Monoclinic Cs2AuCuTeSe from first principles

Cs2AuCuTeSe was derived from Cs2AuCuSe2 (C2/m; itself a constructed crystal) by making a 1 + 1 superlattice of Se and Te (001) planes (on the ordered crystal's own axes).

Method
Structure relaxed by HSE06 in our DFT code. Relaxed separately: r2SCAN (our DFT code), the machine-learned potential PET-OMat-S+D3(BJ) and r2SCAN+D4 (our DFT code).

Computing times, on virtual CPUs of a shared AMD EPYC server
Method | k-points | One run
HSE06 (our DFT code) | 5×5×5 | 94 s on 4 CPUs
HSE06 (VASP) | 3×3×3 | not given
r2SCAN (our DFT code) | 5×5×5 | 2.2 min on 1 CPU
r2SCAN+D4 (our DFT code) | 5×5×5 | 61 s on 1 CPU
DD-r2SCANH (our DFT code) | 3×3×3 | 64 s on 2 CPUs
PET-OMat-S+D3(BJ) | n/a | under 1 s on 1 CPU
One run is the wall time to compute the 6-atom cell from scratch, at fixed geometry with those k-points, plus any analysis of its bands, orbitals and charges, which differs between methods. One run of DD-r2SCANH (our DFT code) leaves out the run for its permittivity. Semilocal runs correct the energies, forces and stresses of HSE06 (VASP) for a coarse k-mesh, and a single run's time leaves them out.

Spin-orbit coupling is left out of the properties listed below, though the crystal holds Te.

Structure
The crystal is monoclinic (Cm). Its primitive cell in POSCAR format:
Cs2AuCuTeSe
1.0
0.0688 0.024 -5.5308
1.8643 -5.3432 0
-8.6021 -0.0046 -0.0171
Cu Te Se Cs Au
1 1 1 2 1
Direct
0 0.0062 0.0125
0.7701 0.8753 0.7507
0.2285 0.1247 0.2494
0.7387 0.6368 0.2736
0.2669 0.3521 0.7041
0.4958 0.0048 0.0097

Stability
At 0 K, PBEsol in our DFT code finds no imaginary vibration at the zone centre.

Properties
Property | HSE06 | r2SCAN | PET-OMat-S+D3(BJ) | r2SCAN+D4
Band gap (eV) | 2.43 | 1.69 | n/a | 1.67
Formation energy (eV/atom) | −0.833 | −0.831 | −0.618 | −0.779
Volume per atom (Å³) | 42.38 | 41.17 | 39.54 | 40.34
Bulk modulus (GPa) | n/a | n/a | 15 | n/a
Harmonic-mean electron mass (m_e) | 0.394 | 0.360 | n/a | 0.351
Harmonic-mean hole mass (m_e) | n/a | 0.48 | n/a | 0.47
Shear modulus (GPa) | n/a | n/a | 6 | n/a
Debye temperature from elasticity (K) | n/a | n/a | 104 | n/a

In HSE06 the valence edge is mainly Cu d, Au d and Te p. The hybrid DD-r2SCANH in our DFT code disagrees on the band gap, giving 3.24 eV.